Relaxed point defects in SnZn26Te27 (Cm)

Each is one defect in a periodic cell, named by the atoms that it adds and removes. Nearby atoms may have rearranged, and its site needn't be the most stable one. Unless it was free, the lattice is the bulk crystal's, which may come from another functional.

Te in place of one Sn atom (Te28Zn26, charge +1, atomic moments summing to 0.6 μB), loosely relaxed in r2SCAN+rVV10:
54
Lattice="-0.0253 0 10.5842 -11.1698 -6.4863 0.0072 11.1698 -6.4863 -0.0072" pbc="T T T"
Zn -3.664 -10.803 0.034
Zn -7.307 -8.704 0.008
Zn -0.024 -4.415 0.048
Zn -7.312 -4.27 0.014
Zn -3.659 -2.163 0.031
Zn -0.037 -8.559 0.052
Zn -3.721 -6.482 0.061
Te -10.497 -6.502 0.217
Te 3.695 -10.818 2.631
Te 3.743 -6.49 2.612
Te 3.684 -2.15 2.624
Te -3.756 -10.786 2.663
Te 0.002 -8.625 2.672
Te -3.742 -6.485 2.688
Te 0.003 -4.33 2.668
Te -3.748 -2.178 2.659
Te 11.078 -6.467 3.067
Zn 2.511 -8.629 3.502
Zn 6.224 -6.486 3.52
Zn 2.513 -4.349 3.497
Zn -1.327 -10.679 3.612
Zn -5.002 -8.633 3.55
Zn -8.661 -6.481 3.587
Zn -1.256 -6.478 3.561
Zn -4.99 -4.334 3.552
Zn -1.318 -2.266 3.605
Te 2.515 -8.62 6.134
Te 2.522 -4.371 6.125
Te -1.274 -10.776 6.235
Te -4.964 -8.641 6.188
Te -8.652 -6.493 6.218
Te -1.233 -6.487 6.195
Te 6.215 -6.491 6.151
Te -4.961 -4.336 6.189
Te -1.269 -2.201 6.229
Zn 1.253 -10.789 6.888
Zn 1.258 -2.203 6.879
Zn 5 -8.652 7.035
Zn 1.253 -6.492 7.049
Zn 8.692 -6.491 7.042
Zn 5.003 -4.33 7.038
Zn -2.491 -8.61 7.102
Zn -6.164 -6.488 7.1
Zn -2.489 -4.364 7.102
Te 1.402 -10.51 9.534
Te 1.423 -2.489 9.511
Te -2.509 -8.624 9.732
Te 5.024 -8.62 9.673
Te -6.22 -6.484 9.73
Te 1.266 -6.493 9.7
Te 8.625 -6.48 9.679
Te 5.022 -4.364 9.677
Te -2.501 -4.344 9.732
Zn 3.763 -6.494 10.57

Zn in place of one Te atom (SnTe26Zn27, charge +2), relaxed in r2SCAN+rVV10:
54
Lattice="-0.0253 0 10.5842 -11.1698 -6.4863 0.0072 11.1698 -6.4863 -0.0072" pbc="T T T"
Zn -0.025 -8.571 0.049
Zn -3.747 -6.501 0.04
Zn -0.022 -4.423 0.049
Zn -3.696 -10.782 0.108
Zn -3.731 -2.266 0.116
Zn 8.882 -6.49 0.404
Sn -9.37 -6.508 0.584
Te 3.677 -10.787 2.611
Te 3.716 -6.489 2.6
Te 3.677 -2.184 2.605
Te -3.784 -10.768 2.718
Te -0.013 -8.618 2.666
Te -3.75 -6.478 2.664
Te 10.905 -6.492 2.696
Te -0.006 -4.364 2.666
Te -3.766 -2.189 2.72
Zn 2.485 -8.619 3.519
Zn 6.166 -6.482 3.506
Zn 2.494 -4.358 3.512
Zn -1.293 -10.694 3.589
Zn -5.035 -8.576 3.558
Zn -8.718 -6.485 3.575
Zn -1.271 -6.489 3.574
Zn -5.037 -4.382 3.563
Zn -1.275 -2.285 3.593
Te 2.508 -8.608 6.143
Te 6.196 -6.49 6.146
Te 2.514 -4.366 6.137
Te -1.242 -10.733 6.223
Te -4.989 -8.625 6.182
Te -8.709 -6.479 6.178
Te -1.248 -6.485 6.208
Te -4.986 -4.343 6.187
Te -1.229 -2.231 6.227
Zn 8.731 -6.485 6.501
Zn 1.288 -10.77 6.961
Zn 4.986 -8.664 7.013
Zn 4.994 -4.309 7.008
Zn 1.304 -2.199 6.954
Zn -2.532 -8.596 7.102
Zn -6.221 -6.485 7.071
Zn 1.247 -6.483 7.057
Zn -2.524 -4.368 7.092
Te 1.223 -10.632 9.578
Te 5.05 -8.551 9.647
Te 5.071 -4.442 9.642
Te 1.257 -2.387 9.571
Te -2.518 -8.668 9.733
Te -6.255 -6.485 9.707
Te 1.242 -6.499 9.692
Te -2.512 -4.334 9.721
Zn 3.777 -10.653 10.506
Zn 3.803 -2.338 10.5
Zn 3.706 -6.487 10.575

Zn in place of one Te atom (SnTe26Zn27, charge +4), loosely relaxed in r2SCAN+rVV10:
54
Lattice="-0.0253 0 10.5842 -11.1698 -6.4863 0.0072 11.1698 -6.4863 -0.0072" pbc="T T T"
Zn -7.384 -8.589 0.004
Zn 0.044 -8.592 0.044
Zn 3.727 -6.487 0.04
Zn 0.059 -4.377 0.038
Zn -4.009 -10.273 0.102
Zn -3.991 -2.679 0.111
Zn 8.533 -6.529 1.225
Te 0.07 -8.63 2.645
Te -3.603 -6.494 2.581
Te 3.72 -6.496 2.645
Te 0.074 -4.359 2.641
Te 7.566 -4.424 2.6
Te -7.377 -4.29 2.616
Te 3.794 -2.214 2.613
Te -3.613 -2.107 2.636
Te -10.966 -6.498 2.786
Zn -1.058 -10.769 3.569
Zn 2.536 -8.656 3.565
Zn -4.97 -8.472 3.561
Zn -8.387 -6.493 3.578
Zn -1.152 -6.492 3.568
Zn 6.118 -6.495 3.575
Zn -4.983 -4.535 3.57
Zn 2.535 -4.337 3.569
Zn -1.062 -2.227 3.567
Te -4.923 -8.652 6.146
Te -1.2 -10.769 6.195
Te 2.5 -8.652 6.181
Te -8.632 -6.483 6.183
Te -1.196 -6.491 6.176
Te 6.187 -6.492 6.192
Te -4.921 -4.329 6.152
Te 2.5 -4.328 6.185
Te -1.193 -2.208 6.192
Zn 8.724 -6.489 6.458
Zn 1.304 -10.83 7.006
Zn 4.981 -8.7 6.992
Zn -2.47 -8.608 7.014
Zn -6.151 -6.489 7.034
Zn 1.282 -6.491 7.044
Zn -2.463 -4.371 7.012
Zn 4.982 -4.28 6.991
Zn 1.312 -2.142 6.998
Te 4.897 -8.634 9.64
Te -2.416 -4.347 9.649
Te 4.882 -4.331 9.639
Te 1.211 -10.787 9.685
Te -2.424 -8.609 9.65
Te -6.182 -6.477 9.665
Te 1.258 -6.491 9.679
Te 1.227 -2.18 9.681
Zn -3.705 -6.473 10.534
Sn 10.873 -6.482 10.552
Zn -7.412 -4.371 10.583

Zn in place of one Te atom (SnTe26Zn27, charge -2), relaxed in r2SCAN+rVV10:
54
Lattice="-0.0253 0 10.5842 -11.1698 -6.4863 0.0072 11.1698 -6.4863 -0.0072" pbc="T T T"
Zn 6.15 -8.182 0.061
Zn -5.999 -4.075 0.151
Sn -9.063 -6.172 0.567
Te -0.058 -8.66 2.599
Te 7.347 -8.636 2.605
Te -3.729 -6.509 2.615
Te 3.676 -6.389 2.616
Te 7.44 -4.354 2.606
Te -0.06 -4.315 2.644
Te 11.126 -6.478 2.713
Te -7.439 -4.351 2.69
Te 3.688 -2.159 2.665
Zn 2.466 -8.59 3.362
Zn -4.947 -8.679 3.499
Zn -1.254 -6.493 3.547
Zn 6.155 -6.49 3.543
Zn -1.344 -2.17 3.528
Zn -1.268 -10.818 3.605
Zn -4.928 -4.324 3.583
Zn 2.422 -4.31 3.569
Zn -8.732 -6.479 3.733
Te 2.439 -8.586 5.952
Te -4.966 -8.669 6.15
Te 6.146 -6.509 6.141
Te -1.247 -6.515 6.19
Te -4.945 -4.342 6.183
Te 2.447 -4.309 6.196
Te -1.298 -2.179 6.182
Te -1.274 -10.911 6.265
Te -8.679 -6.484 6.328
Zn 1.271 -10.699 6.971
Zn -2.466 -8.696 7.04
Zn 4.962 -4.349 7.035
Zn 4.917 -8.676 7.102
Zn -6.136 -6.485 7.104
Zn 1.251 -6.516 7.086
Zn -2.475 -4.374 7.149
Zn 1.19 -2.177 7.076
Zn 8.552 -6.58 7.229
Zn 4.178 -8.808 9.301
Te 1.761 -10.23 9.531
Te -2.418 -8.805 9.675
Te -6.14 -6.642 9.746
Te 1.337 -6.369 9.734
Te 4.997 -4.358 9.668
Te -2.612 -4.316 9.746
Te 1.136 -2.184 9.687
Te 8.382 -6.874 9.814
Zn 0.039 -8.513 10.546
Zn 4.019 -6.668 10.544
Zn -3.565 -6.607 10.535
Zn 7.52 -4.531 10.513
Zn 3.65 -2.364 10.536
Zn -0.144 -4.357 10.552

Zn in place of one Te atom (SnTe26Zn27, charge -4), relaxed in r2SCAN+rVV10:
54
Lattice="-0.0253 0 10.5842 -11.1698 -6.4863 0.0072 11.1698 -6.4863 -0.0072" pbc="T T T"
Zn -3.696 -6.485 0.027
Sn -10.302 -6.542 0.358
Te 3.736 -6.49 2.523
Te -3.807 -10.751 2.615
Te 3.662 -10.818 2.595
Te -0.046 -8.652 2.61
Te -0.056 -4.288 2.604
Te -3.816 -2.217 2.607
Te 3.665 -2.16 2.59
Te -3.802 -6.489 2.698
Te 10.928 -6.447 3.198
Zn 2.469 -8.604 3.428
Zn -8.824 -6.489 3.43
Zn 2.463 -4.377 3.404
Zn -1.274 -6.474 3.494
Zn 6.265 -6.482 3.54
Zn -5.024 -8.698 3.618
Zn -5.023 -4.282 3.607
Zn -1.442 -10.66 3.746
Zn -1.44 -2.243 3.72
Te 2.496 -4.379 6.027
Te 2.49 -8.621 6.057
Te -8.695 -6.486 6.15
Te -1.275 -6.491 6.157
Te 6.281 -6.494 6.163
Te -1.384 -10.844 6.332
Te -5.007 -8.631 6.266
Te -5.004 -4.362 6.252
Te -1.372 -2.131 6.315
Zn 1.163 -2.222 6.827
Zn 1.151 -10.77 6.88
Zn 4.979 -8.586 7.017
Zn 1.226 -6.491 7.004
Zn 4.973 -4.41 7.027
Zn -2.462 -4.333 7.143
Zn -2.466 -8.643 7.166
Zn -6.266 -6.495 7.164
Zn 8.51 -6.476 8.191
Te 1.469 -2.553 9.405
Te 1.427 -10.495 9.473
Te 5.16 -8.569 9.652
Te 1.237 -6.504 9.659
Te 5.177 -4.426 9.664
Te -2.562 -8.66 9.784
Te -6.258 -6.484 9.79
Te -2.554 -4.321 9.765
Zn 7.864 -8.191 10.345
Zn 7.88 -4.798 10.34
Zn 3.827 -10.647 10.522
Zn -0.072 -8.624 10.534
Zn 3.769 -6.496 10.454
Zn 9.488 -6.501 10.472
Zn -0.061 -4.362 10.524
Zn 3.841 -2.328 10.516

Zn in place of one Te atom (SnTe26Zn27, charge +1, atomic moments summing to 0.5 μB), loosely relaxed in r2SCAN+rVV10:
54
Lattice="-0.0253 0 10.5842 -11.1698 -6.4863 0.0072 11.1698 -6.4863 -0.0072" pbc="T T T"
Zn -3.471 -10.853 0.038
Zn -0.028 -8.55 0.041
Zn 8.939 -6.491 0.04
Zn -0.036 -4.448 0.045
Zn -3.477 -2.129 0.039
Zn -3.772 -6.49 0.055
Sn -9.391 -6.506 0.591
Te 3.648 -10.801 2.633
Te 3.71 -6.489 2.606
Te 3.648 -2.177 2.628
Te -3.815 -10.758 2.692
Te -0.029 -8.627 2.665
Te -3.778 -6.487 2.686
Te 10.876 -6.491 2.68
Te -0.029 -4.354 2.668
Te -3.811 -2.218 2.694
Zn 2.473 -8.617 3.521
Zn 6.184 -6.489 3.504
Zn 2.474 -4.363 3.516
Zn -1.348 -10.701 3.576
Zn -5.045 -8.61 3.575
Zn -8.794 -6.488 3.582
Zn -1.287 -6.491 3.559
Zn -5.046 -4.365 3.578
Zn -1.345 -2.275 3.576
Te 2.513 -4.364 6.148
Te -1.256 -10.733 6.223
Te -5.009 -8.626 6.205
Te 2.51 -8.61 6.152
Te -8.721 -6.485 6.193
Te -1.249 -6.488 6.192
Te 6.176 -6.493 6.157
Te -5.006 -4.348 6.206
Te -1.251 -2.235 6.223
Zn 8.709 -6.485 6.527
Zn 1.275 -10.769 6.964
Zn 1.279 -2.204 6.964
Zn 4.984 -8.665 7.081
Zn -2.541 -8.585 7.111
Zn -6.23 -6.486 7.108
Zn 1.239 -6.485 7.065
Zn -2.536 -4.386 7.105
Zn 4.989 -4.314 7.073
Te 1.223 -10.622 9.582
Te 1.243 -2.393 9.583
Te -2.515 -8.592 9.734
Te 5.14 -8.57 9.7
Te -6.291 -6.486 9.738
Te 1.289 -6.496 9.701
Te -2.517 -4.388 9.725
Te 5.148 -4.422 9.693
Zn 3.778 -10.623 10.523
Zn 3.794 -2.366 10.517
Zn 3.776 -6.492 10.565

Zn in place of one Te atom (SnTe26Zn27, charge +3, atomic moments summing to 0.6 μB), loosely relaxed in r2SCAN+rVV10:
54
Lattice="-0.0253 0 10.5842 -11.1698 -6.4863 0.0072 11.1698 -6.4863 -0.0072" pbc="T T T"
Zn -7.368 -8.606 0.039
Zn 0.077 -8.606 0.044
Zn 3.742 -6.492 0.041
Zn -7.337 -4.369 0.034
Zn 0.066 -4.355 0.043
Zn -3.907 -10.417 0.118
Zn -3.873 -2.471 0.113
Zn 8.027 -6.484 0.634
Te -3.646 -6.498 2.621
Te -7.387 -4.31 2.644
Te 3.776 -2.203 2.641
Te -3.633 -10.865 2.689
Te 0.066 -8.63 2.657
Te -11.069 -6.5 2.71
Te 3.752 -6.497 2.654
Te 0.065 -4.363 2.658
Te -3.642 -2.168 2.718
Zn -4.94 -8.58 3.535
Zn -8.509 -6.496 3.534
Zn -1.095 -10.778 3.556
Zn 2.542 -8.654 3.557
Zn -1.187 -6.497 3.571
Zn 6.179 -6.518 3.57
Zn -4.944 -4.426 3.557
Zn 2.536 -4.346 3.566
Zn -1.11 -2.221 3.561
Te -1.17 -10.766 6.201
Te -4.919 -8.648 6.153
Te 2.525 -8.641 6.183
Te -8.64 -6.488 6.163
Te -1.192 -6.491 6.197
Te 6.219 -6.495 6.205
Te -4.92 -4.34 6.172
Te 2.527 -4.338 6.191
Te -1.166 -2.222 6.204
Zn 8.762 -6.496 6.46
Zn 1.339 -10.818 7.031
Zn 5.008 -8.698 7.02
Zn -2.462 -8.619 7.039
Zn -6.16 -6.494 7.04
Zn 5.013 -4.287 7.014
Zn 1.34 -2.155 7.03
Zn 1.292 -6.49 7.062
Zn -2.462 -4.367 7.053
Te 1.288 -10.764 9.689
Te -2.415 -8.633 9.683
Te 4.935 -8.634 9.666
Te -6.165 -6.494 9.679
Te 1.266 -6.48 9.696
Te -2.428 -4.318 9.694
Te 4.926 -4.339 9.664
Te 1.263 -2.187 9.689
Sn 10.812 -6.46 10.465
Zn -3.688 -6.477 10.575

Zn in place of one Te atom (SnTe26Zn27, charge -1, atomic moments summing to 0.5 μB), loosely relaxed in r2SCAN+rVV10:
54
Lattice="-0.0253 0 10.5842 -11.1698 -6.4863 0.0072 11.1698 -6.4863 -0.0072" pbc="T T T"
Zn -0.14 -4.248 0.037
Zn -6.309 -4.092 0.254
Sn -9.167 -6.19 0.559
Te 3.711 -6.45 2.489
Te -0.035 -8.679 2.612
Te -3.744 -6.505 2.645
Te 7.449 -4.343 2.621
Te -3.791 -2.21 2.642
Te 11.088 -6.487 2.721
Te -7.442 -4.355 2.742
Te -0.043 -4.328 2.669
Te 3.689 -2.171 2.651
Zn 2.483 -8.577 3.39
Zn -4.961 -8.679 3.515
Zn -1.26 -6.518 3.521
Zn 6.173 -6.501 3.462
Zn 2.476 -4.36 3.502
Zn -1.264 -10.812 3.645
Zn -1.32 -2.197 3.56
Zn -8.766 -6.526 3.711
Zn -4.942 -4.339 3.657
Te 2.423 -8.539 5.998
Te 6.171 -6.449 6.084
Te 2.452 -4.315 6.138
Te -4.975 -8.635 6.163
Te -1.307 -6.503 6.167
Te -1.3 -2.168 6.197
Te -1.258 -10.882 6.3
Te -8.683 -6.467 6.306
Te -5.022 -4.261 6.264
Zn 1.291 -10.693 7.011
Zn 1.179 -6.456 7.043
Zn 4.951 -4.317 7.013
Zn 1.205 -2.175 7.022
Zn -2.487 -8.687 7.083
Zn 4.862 -8.504 7.086
Zn -6.159 -6.466 7.113
Zn -2.519 -4.342 7.091
Zn 8.564 -6.558 7.22
Te 1.907 -10.205 9.549
Zn 4.474 -8.57 9.457
Te 4.995 -4.331 9.642
Te 1.16 -2.178 9.644
Te -2.413 -8.842 9.716
Te 1.132 -6.317 9.682
Te -2.619 -4.382 9.721
Te 8.425 -6.868 9.8
Te -6.156 -6.593 9.761
Zn 3.705 -6.49 10.381
Zn 6.809 -8.935 10.548
Zn 7.487 -4.568 10.542
Zn 3.666 -2.326 10.541
Zn 0.078 -8.572 10.551
Zn -3.615 -6.668 10.578

Zn in place of one Te atom (SnTe26Zn27, charge -3, atomic moments summing to 0.5 μB), relaxed in r2SCAN+rVV10:
54
Lattice="-0.0253 0 10.5842 -11.1698 -6.4863 0.0072 11.1698 -6.4863 -0.0072" pbc="T T T"
Zn -3.761 -6.474 0.076
Sn -10.445 -6.541 0.418
Te -3.741 -10.784 2.549
Te -3.745 -2.184 2.535
Te 3.687 -10.822 2.602
Te -0.041 -8.667 2.647
Te 3.768 -6.498 2.565
Te -0.038 -4.272 2.635
Te 3.683 -2.156 2.591
Te -3.779 -6.486 2.715
Te 11.005 -6.45 3.288
Zn 2.484 -8.619 3.446
Zn 2.488 -4.37 3.424
Zn -8.738 -6.486 3.535
Zn -1.242 -6.469 3.496
Zn 6.312 -6.487 3.513
Zn -4.991 -8.72 3.565
Zn -4.982 -4.252 3.563
Zn -1.427 -10.69 3.781
Zn -1.422 -2.225 3.758
Te 2.48 -4.37 6.049
Te 2.469 -8.635 6.075
Te -1.25 -6.487 6.15
Te -4.991 -8.648 6.218
Te -8.678 -6.491 6.213
Te 6.228 -6.497 6.175
Te -4.981 -4.341 6.213
Te -1.412 -10.862 6.388
Te -1.392 -2.103 6.372
Zn 1.139 -10.78 6.898
Zn 1.156 -2.221 6.863
Zn 4.946 -8.623 7.026
Zn 1.237 -6.493 7.041
Zn 4.945 -4.377 7.035
Zn -2.465 -8.616 7.13
Zn -6.216 -6.493 7.121
Zn -2.452 -4.348 7.116
Zn 8.276 -6.469 8.129
Te 1.43 -2.521 9.44
Te 1.37 -10.525 9.497
Te 5.13 -8.622 9.654
Te 1.287 -6.502 9.7
Te -2.513 -4.4 9.741
Te 5.15 -4.4 9.665
Te -2.525 -8.56 9.753
Te -6.27 -6.487 9.757
Zn 7.855 -8.347 10.158
Zn 7.886 -4.624 10.16
Zn 9.359 -6.496 10.347
Zn 3.773 -10.69 10.526
Zn 3.819 -6.508 10.497
Zn 3.811 -2.306 10.515
Zn -0.043 -8.602 10.57
Zn -0.025 -4.379 10.556

Sn in place of one Te atom (Sn2Te26Zn26, charge -2), loosely relaxed in r2SCAN+rVV10:
54
Lattice="-0.0253 0 10.5842 -11.1698 -6.4863 0.0072 11.1698 -6.4863 -0.0072" pbc="T T T"
Zn 7.731 -8.471 0.01
Zn 7.748 -4.503 0.023
Zn -3.764 -6.478 0.053
Sn -10.52 -6.539 0.286
Te 3.75 -6.493 2.55
Te 3.635 -10.839 2.591
Te -0.03 -8.627 2.615
Te -0.024 -4.313 2.599
Te 3.62 -2.12 2.584
Te -3.826 -10.743 2.685
Te -3.788 -6.483 2.703
Te -3.819 -2.216 2.677
Te 10.932 -6.448 3.17
Zn 2.49 -8.618 3.443
Zn 2.497 -4.36 3.422
Zn -1.262 -6.467 3.518
Zn -5.081 -8.628 3.579
Zn -8.826 -6.474 3.552
Zn 6.231 -6.484 3.566
Zn -5.063 -4.335 3.582
Zn -1.38 -2.268 3.627
Zn -1.399 -10.647 3.65
Te 2.559 -4.396 6.042
Te 2.542 -8.599 6.067
Te -1.296 -10.715 6.244
Te -4.997 -8.626 6.225
Te -8.691 -6.484 6.2
Te -1.244 -6.486 6.175
Te 6.314 -6.492 6.194
Te -4.992 -4.351 6.224
Te -1.286 -2.246 6.225
Zn 1.247 -2.256 6.839
Zn 1.232 -10.732 6.894
Zn 1.264 -6.486 7.026
Zn 5.017 -8.608 7.059
Zn -6.234 -6.488 7.142
Zn -2.493 -4.365 7.147
Zn 5.021 -4.376 7.071
Zn -2.499 -8.599 7.165
Zn 8.835 -6.486 7.315
Te 1.416 -2.547 9.409
Te 1.367 -10.497 9.479
Te 5.124 -8.614 9.686
Te 1.283 -6.5 9.673
Te 5.139 -4.386 9.699
Te -2.542 -8.596 9.782
Te -6.287 -6.487 9.767
Sn 9.086 -6.491 9.845
Te -2.533 -4.37 9.766
Zn 3.76 -10.686 10.517
Zn -0.045 -8.579 10.548
Zn 3.805 -6.499 10.491
Zn -0.033 -4.403 10.534
Zn 3.775 -2.3 10.511

Sn in place of one Te atom (Sn2Te26Zn26, charge -1, atomic moments summing to 0.6 μB), loosely relaxed in r2SCAN+rVV10:
54
Lattice="-0.0253 0 10.5842 -11.1698 -6.4863 0.0072 11.1698 -6.4863 -0.0072" pbc="T T T"
Zn -3.564 -10.873 0.04
Zn -3.702 -6.482 0.049
Zn -3.569 -2.091 0.036
Sn -11.09 -6.509 0.067
Te -7.469 -8.634 2.644
Te 0.013 -8.625 2.62
Te 3.751 -6.489 2.582
Te -7.463 -4.334 2.647
Te 0.016 -4.33 2.612
Te -3.751 -10.765 2.691
Te -3.735 -6.485 2.696
Te -3.746 -2.201 2.688
Te 11.114 -6.469 2.994
Zn 2.513 -8.622 3.491
Zn -1.23 -6.476 3.537
Zn 6.233 -6.486 3.525
Zn 2.515 -4.353 3.484
Zn -1.291 -10.702 3.589
Zn -4.987 -8.638 3.588
Zn -8.671 -6.482 3.595
Zn -4.979 -4.33 3.586
Zn -1.282 -2.246 3.583
Te 2.537 -8.618 6.119
Te 6.259 -6.491 6.147
Te 2.545 -4.372 6.109
Te -1.245 -10.752 6.194
Te -4.968 -8.639 6.227
Te -8.663 -6.489 6.228
Te -1.231 -6.485 6.181
Te -4.966 -4.342 6.225
Te -1.24 -2.221 6.19
Zn 1.268 -2.23 6.935
Zn 1.258 -10.76 6.958
Zn 1.265 -6.49 7.029
Zn -2.472 -8.627 7.12
Zn 5.017 -8.619 7.075
Zn -6.187 -6.489 7.137
Zn 8.783 -6.487 7.128
Zn 5.021 -4.364 7.081
Zn -2.471 -4.344 7.117
Te 1.334 -10.611 9.583
Te 1.359 -2.391 9.55
Te 5.028 -8.653 9.706
Te -2.509 -8.611 9.749
Te 1.275 -6.491 9.669
Sn 8.599 -6.481 9.652
Te -2.506 -4.356 9.746
Te 5.032 -4.332 9.713
Te -6.23 -6.485 9.766
Zn 3.779 -6.494 10.526
Zn 3.762 -10.759 10.577
Zn -0.027 -8.582 10.564
Zn -0.02 -4.394 10.557
Zn 3.772 -2.219 10.574

Sn in place of one Zn atom (Sn2Te27Zn25, charge +2), loosely relaxed in r2SCAN+rVV10:
54
Lattice="-0.0253 0 10.5842 -11.1698 -6.4863 0.0072 11.1698 -6.4863 -0.0072" pbc="T T T"
Zn -0.046 -4.422 0.046
Zn -0.039 -8.573 0.051
Zn -3.765 -6.487 0.056
Sn -9.438 -6.505 0.589
Te -3.773 -10.777 2.619
Te 3.682 -10.803 2.63
Te 3.723 -6.482 2.61
Te -3.772 -2.189 2.618
Te 3.681 -2.164 2.624
Te -0.013 -8.619 2.674
Te -3.754 -6.482 2.676
Te -0.014 -4.345 2.672
Te 11.028 -6.48 2.838
Zn 6.228 -6.484 3.408
Zn -1.322 -10.728 3.486
Zn -5.006 -8.623 3.52
Zn 2.496 -8.628 3.501
Zn -5.007 -4.342 3.524
Zn 2.494 -4.339 3.499
Zn -1.321 -2.233 3.486
Zn -8.718 -6.482 3.632
Zn -1.277 -6.483 3.552
Te 2.478 -8.6 6.132
Te 6.116 -6.485 6.1
Te 2.485 -4.365 6.129
Te -1.235 -10.664 6.164
Te -4.994 -8.629 6.161
Te -8.696 -6.485 6.232
Te -1.254 -6.484 6.19
Te -5 -4.334 6.164
Te -1.24 -2.297 6.163
Zn 1.315 -10.773 7.003
Zn 1.311 -2.199 7
Zn 4.934 -8.705 7.061
Zn -6.203 -6.486 7.097
Zn 1.229 -6.481 7.089
Sn 8.697 -6.481 7.144
Zn -2.574 -4.42 7.14
Zn 4.941 -4.259 7.056
Zn -2.57 -8.548 7.152
Te 1.249 -10.603 9.596
Te 1.27 -2.41 9.591
Te 5.035 -8.572 9.664
Te -6.263 -6.484 9.72
Te 1.235 -6.497 9.715
Te 5.046 -4.412 9.659
Te -2.537 -4.348 9.741
Te -2.532 -8.624 9.753
Te 8.958 -6.492 9.879
Zn 3.777 -10.668 10.531
Zn 3.795 -2.312 10.525
Zn 3.714 -6.488 10.566
Zn 7.509 -4.376 10.554
Zn -3.67 -2.117 10.561

One Sn vacancy (SnTe54Zn52, charge -2), relaxed in r2SCAN+rVV10:
107
Lattice="0 -12.9726 0 -11.1445 -6.4863 -10.577 11.1951 -6.4863 -10.5914" pbc="T T T"
Te 0.055 -12.968 -18.673
Te 0.041 -21.639 -18.509
Te 0.045 -17.266 -18.512
Zn 2.538 -21.618 -17.678
Zn -1.142 -19.448 -17.656
Zn 2.541 -17.293 -17.674
Zn 2.426 -12.975 -17.652
Zn -1.115 -15.021 -17.624
Zn -1.116 -10.913 -17.618
Te -4.917 -21.62 -14.972
Te 2.564 -21.6 -15.024
Te -1.187 -19.466 -14.987
Te 6.284 -19.458 -15.011
Te -4.911 -17.296 -14.972
Te 2.562 -17.323 -15.021
Te -1.224 -15.123 -14.975
Te 6.263 -15.135 -14.98
Te -4.898 -12.976 -14.96
Te 2.547 -12.976 -14.994
Te -1.221 -10.826 -14.968
Te 6.262 -10.816 -14.98
Zn 1.281 -15.157 -14.232
Zn 1.288 -10.792 -14.232
Zn 5.048 -21.604 -14.119
Zn 1.302 -19.464 -14.108
Zn -2.411 -17.302 -14.094
Zn 5.045 -17.313 -14.111
Zn -6.156 -15.129 -14.073
Zn 5.024 -12.978 -14.095
Zn -6.157 -10.823 -14.079
Zn -2.419 -8.657 -14.087
Zn -6.126 -19.455 -14.034
Zn -2.442 -12.975 -13.949
Te 1.337 -15.361 -11.585
Te 1.335 -10.59 -11.586
Te 1.297 -19.46 -11.454
Te 5.108 -17.366 -11.471
Te 5.115 -8.578 -11.475
Te -6.187 -19.463 -11.409
Te 8.998 -19.46 -11.401
Te -9.962 -17.432 -11.368
Te -2.48 -17.294 -11.446
Te -6.147 -15.136 -11.444
Te 8.743 -15.145 -11.416
Te -9.901 -12.972 -11.438
Te -2.202 -12.979 -11.357
Te 5.009 -12.965 -11.449
Te -6.145 -10.815 -11.448
Te 8.741 -10.806 -11.419
Te -2.478 -8.66 -11.441
Te -9.959 -8.512 -11.373
Zn 7.625 -17.425 -10.604
Zn -7.496 -17.269 -10.613
Zn 3.855 -15.26 -10.627
Zn -11.044 -15.216 -10.593
Zn -3.643 -15.021 -10.628
Zn -7.409 -12.974 -10.604
Zn 7.523 -12.976 -10.556
Zn -3.642 -10.937 -10.628
Zn -11.044 -10.729 -10.598
Zn 3.843 -10.67 -10.623
Zn -7.495 -8.684 -10.614
Zn 7.628 -8.523 -10.599
Zn -3.715 -6.49 -10.56
Zn 3.79 -6.491 -10.559
Zn -0.023 -17.369 -10.545
Zn -0.02 -8.581 -10.544
Sn 1.711 -12.975 -9.965
Te -3.717 -15.157 -7.952
Te -3.714 -10.798 -7.952
Te -7.436 -17.311 -7.933
Te 0.021 -17.301 -7.911
Te 7.506 -17.301 -7.937
Te 3.744 -15.137 -7.928
Te -7.398 -12.971 -7.949
Te 7.475 -12.971 -7.91
Te 3.745 -10.8 -7.929
Te -7.435 -8.634 -7.934
Te 0.029 -8.641 -7.907
Te 7.504 -8.643 -7.933
Te -3.7 -6.492 -7.908
Te 3.781 -6.488 -7.918
Te -0.062 -12.971 -7.662
Zn -4.915 -12.978 -7.056
Zn -1.292 -15.209 -6.957
Zn 6.259 -15.161 -7.045
Zn 6.26 -10.782 -7.044
Zn -1.288 -10.727 -6.957
Zn -4.972 -8.658 -7.039
Zn 2.528 -8.63 -7.008
Zn -1.228 -6.487 -7.009
Zn 6.293 -6.485 -7.027
Zn -4.973 -4.331 -7.039
Zn 2.52 -4.341 -7.034
Zn 2.514 -12.965 -6.864
Te 2.504 -8.652 -4.387
Te -1.222 -6.486 -4.373
Te 2.505 -4.325 -4.402
Te -1.216 -15.142 -4.339
Te 2.518 -12.974 -4.275
Te -1.219 -10.803 -4.337
Zn -2.449 -8.651 -3.461
Zn 1.279 -6.486 -3.488
Zn -2.449 -4.32 -3.462
Zn -2.465 -12.976 -3.384
Zn 1.273 -10.782 -3.367
Zn 1.277 -2.198 -3.372
